Relaxed structures from a DFT study of gaseous cyclohexanone

They can include metastable forms and fragments. An ion may have rearranged or come apart. Learned potentials proposed many of the starting structures.

The neutral form of the molecule with SMILES O=C1CCCCC1 (6 C, 10 H and 1 O atoms, singlet), relaxed in ωB97X-D3(BJ):
17
pbc="F F F"
O 0.493 2.512 -0.924
C 0.321 1.486 -0.301
C -1.033 1.098 0.272
C -1.398 -0.357 -0.059
C -0.277 -1.322 0.335
C 1.038 -0.942 -0.351
C 1.446 0.503 -0.025
H -1.786 1.811 -0.092
H -0.961 1.214 1.369
H -2.34 -0.627 0.445
H -1.587 -0.444 -1.144
H -0.556 -2.356 0.075
H -0.14 -1.299 1.432
H 0.92 -1.045 -1.444
H 1.845 -1.632 -0.057
H 1.681 0.579 1.053
H 2.337 0.822 -0.585

The cation of the molecule with SMILES O=C1CCCCC1 (6 C, 10 H and 1 O atoms, charge +1, doublet), relaxed in ωB97X-D3(BJ):
17
pbc="F F F"
O 0.489 2.454 -0.943
C 0.321 1.463 -0.305
C -1.066 1.097 0.28
C -1.398 -0.354 -0.067
C -0.284 -1.322 0.33
C 1.031 -0.946 -0.354
C 1.48 0.476 -0.02
H -1.795 1.829 -0.091
H -0.917 1.241 1.365
H -2.334 -0.591 0.466
H -1.624 -0.434 -1.144
H -0.567 -2.347 0.048
H -0.154 -1.321 1.426
H 0.953 -1.062 -1.447
H 1.848 -1.612 -0.028
H 1.655 0.613 1.063
H 2.362 0.815 -0.58

The neutral form of the molecule with SMILES O=C1[CH]CCCC1 (6 C, 9 H and 1 O atoms, doublet), relaxed in ωB97X-D3(BJ):
16
pbc="F F F"
O 2.841 0.113 -0.104
C 1.607 0.041 -0.07
C 0.946 -1.24 -0.085
C -0.536 -1.415 -0.022
C -1.307 -0.12 -0.298
C -0.677 1.054 0.453
C 0.752 1.302 -0.035
H 1.6 -2.117 -0.1
H -0.791 -1.792 0.99
H -0.846 -2.222 -0.71
H -1.292 0.094 -1.381
H -2.364 -0.248 -0.016
H -0.669 0.832 1.536
H -1.282 1.966 0.326
H 1.281 2.046 0.58
H 0.736 1.704 -1.063

The cation of the molecule with SMILES O=C1[CH]CCCC1 (6 C, 9 H and 1 O atoms, charge +1, singlet), relaxed in ωB97X-D3(BJ):
16
pbc="F F F"
O 2.631 -0.259 -0.452
C 1.526 -0.043 -0.136
C 0.595 -1.447 0.286
C -0.536 -1.255 -0.512
C -1.379 -0.061 -0.351
C -0.695 1.024 0.492
C 0.749 1.234 0.038
H 1.208 -2.339 0.128
H 0.497 -1.14 1.342
H -0.727 -1.934 -1.355
H -1.691 0.293 -1.35
H -2.326 -0.401 0.119
H -0.726 0.762 1.561
H -1.252 1.967 0.395
H 1.326 1.861 0.738
H 0.8 1.738 -0.944

The anion of the molecule with SMILES O=C1[CH]CCCC1 (6 C, 9 H and 1 O atoms, charge -1, singlet), relaxed in ωB97X-D3(BJ):
16
pbc="F F F"
O 2.877 0.205 -0.198
C 1.62 0.001 -0.099
C 0.968 -1.224 -0.09
C -0.529 -1.415 0.023
C -1.301 -0.135 -0.311
C -0.692 1.05 0.436
C 0.753 1.277 -0.013
H 1.597 -2.123 -0.14
H -0.845 -1.74 1.043
H -0.875 -2.226 -0.651
H -1.236 0.058 -1.399
H -2.375 -0.248 -0.063
H -0.711 0.828 1.52
H -1.298 1.965 0.29
H 1.275 1.974 0.665
H 0.771 1.754 -1.012
